Relaxed surfaces of Au2ThF8 (P-1)

Miller indices refer to the conventional cell with roughly a = 5.8 Å, b = 5.5 Å, c = 6.0 Å, alpha = 101.5°, beta = 106.0°, gamma = 109.4°. A slab's termination, or an adsorbate's site, needn't be the most stable one. Unless it was free, the lattice is the bulk crystal's, which may come from another functional.

A (01-1) slab (6 Au, 24 F and 3 Th atoms), relaxed in r2SCAN+rVV10:
33
Lattice="5.8636 0 0 2.5389 6.4047 0 0 0 27.9198" pbc="T T F"
F 3.336 2.931 7.848
F 4.261 0.281 8.417
F 5.705 4.089 8.736
F 0.612 1.424 9.024
Au 7.436 5.066 9.299
Th 4.297 2.437 9.654
Au 3.681 6.221 9.993
F 2.108 3.414 10.18
F 2.886 0.799 10.592
F 4.286 4.601 10.919
F 5.374 1.891 11.448
F 7.664 5.381 12.146
F 2.843 2.721 12.695
F 1.681 0.112 13.041
F 5.021 3.877 13.417
Au 3.442 1.085 13.604
Th 2.835 4.86 13.96
Au 5.552 2.23 14.316
F 6.511 5.843 14.503
F 1.449 3.204 14.878
F 0.287 0.595 15.225
F 3.869 4.339 15.774
F 3.62 1.424 16.472
F 7.247 5.12 17.001
F 6.108 2.516 17.328
F 3.561 6.306 17.739
Au 1.988 3.499 17.927
Th 4.696 0.878 18.265
Au 4.097 4.655 18.621
F 2.518 1.892 18.895
F 5.827 5.631 19.184
F 4.732 3.034 19.503
F 5.658 0.384 20.072
